Relaxed surfaces of MnFe2Sn (Cmcm)

Miller indices refer to the conventional cell with roughly a = 5.5 Å, b = 9.6 Å, c = 4.4 Å. A slab's termination, or an adsorbate's site, needn't be the most stable one. Unless it was free, the lattice is the bulk crystal's, which may come from another functional.

A (110) slab (12 Fe, 6 Mn and 6 Sn atoms, net moment 53.1 μB), relaxed in r2SCAN:
24
Lattice="4.3777 0 0 0 5.6157 0 0 0 26.9963" pbc="T T F"
Sn 3.283 5.491 7.039
Fe 3.283 2.606 7.589
Mn 1.094 4.061 7.822
Fe 1.094 1.349 7.984
Mn 3.283 1.118 9.6
Fe 3.283 3.89 9.589
Fe 1.094 2.611 10.056
Sn 1.094 5.35 10.325
Sn 3.283 2.534 11.909
Fe 3.283 5.287 12.147
Mn 1.094 1.127 12.679
Fe 1.094 4.067 12.728
Fe 3.283 0.87 14.269
Mn 3.283 3.811 14.317
Fe 1.094 5.267 14.849
Sn 1.094 2.403 15.088
Sn 3.283 5.204 16.671
Fe 3.283 2.327 16.941
Fe 1.094 1.047 17.407
Mn 1.094 3.82 17.396
Fe 3.283 3.589 19.013
Mn 3.283 0.877 19.175
Fe 1.094 2.331 19.407
Sn 1.094 5.062 19.958

A (010) slab (12 Fe, 6 Mn and 6 Sn atoms, net moment 54.2 μB), relaxed in r2SCAN:
24
Lattice="4.3777 0 0 0 5.4436 0 0 0 27.4639" pbc="T T F"
Mn 1.094 0 7.043
Sn 1.094 2.722 7.056
Fe 3.283 1.245 8.137
Fe 3.283 4.198 8.137
Fe 1.094 1.234 9.46
Fe 1.094 4.21 9.46
Sn 3.283 2.722 10.427
Mn 3.283 0 10.522
Sn 1.094 0 12.115
Mn 1.094 2.722 12.064
Fe 3.283 1.502 13.05
Fe 3.283 3.941 13.05
Fe 1.094 1.502 14.414
Fe 1.094 3.941 14.414
Sn 3.283 0 15.349
Mn 3.283 2.722 15.4
Mn 1.094 0 16.942
Sn 1.094 2.722 17.037
Fe 3.283 1.234 18.004
Fe 3.283 4.21 18.004
Fe 1.094 1.245 19.326
Fe 1.094 4.198 19.326
Mn 3.283 0 20.421
Sn 3.283 2.722 20.407

A (001) slab (12 Fe, 6 Mn and 6 Sn atoms, net moment 54.2 μB), relaxed in r2SCAN:
24
Lattice="5.4436 0 0 2.7218 4.912 0 0 0 25.2243" pbc="T T F"
Sn 2.722 1.674 6.844
Mn 5.444 1.706 7.057
Fe 4.009 4.235 7.264
Fe 6.879 4.235 7.264
Fe 1.262 0.685 9.3
Fe 4.182 0.685 9.3
Mn 2.722 3.189 9.294
Sn 5.444 3.265 9.377
Sn 2.722 1.616 11.525
Mn 5.444 1.661 11.529
Fe 3.933 4.238 11.507
Fe 6.954 4.238 11.507
Fe 1.212 0.674 13.717
Fe 4.232 0.674 13.717
Mn 2.722 3.251 13.695
Sn 5.444 3.296 13.699
Sn 2.722 1.647 15.847
Mn 5.444 1.723 15.931
Fe 3.984 4.227 15.925
Fe 6.904 4.227 15.925
Fe 1.287 0.677 17.961
Fe 4.157 0.677 17.961
Mn 2.722 3.206 18.167
Sn 5.444 3.238 18.38

A (100) slab (16 Fe, 8 Mn and 8 Sn atoms, net moment 70.5 μB), relaxed in r2SCAN:
32
Lattice="4.3777 0 0 0 9.8241 0 0 0 24.8863" pbc="T T F"
Fe 3.283 0.662 7.413
Fe 1.094 9.162 7.413
Sn 3.283 3.31 8.155
Sn 1.094 6.514 8.155
Mn 1.094 1.713 8.478
Mn 3.283 8.111 8.478
Fe 3.283 0.666 9.782
Fe 1.094 4.253 9.772
Fe 3.283 5.571 9.772
Fe 1.094 9.158 9.782
Mn 3.283 3.226 10.927
Mn 1.094 6.598 10.927
Sn 1.094 1.646 11.198
Sn 3.283 8.178 11.198
Fe 1.094 4.255 12.19
Fe 3.283 5.569 12.19
Fe 3.283 0.657 12.697
Fe 1.094 9.168 12.697
Sn 3.283 3.266 13.688
Sn 1.094 6.558 13.688
Mn 1.094 1.686 13.959
Mn 3.283 8.138 13.959
Fe 3.283 0.659 15.114
Fe 1.094 4.246 15.105
Fe 3.283 5.578 15.105
Fe 1.094 9.166 15.114
Mn 3.283 3.199 16.409
Mn 1.094 6.625 16.409
Sn 1.094 1.602 16.731
Sn 3.283 8.222 16.731
Fe 1.094 4.25 17.473
Fe 3.283 5.574 17.473
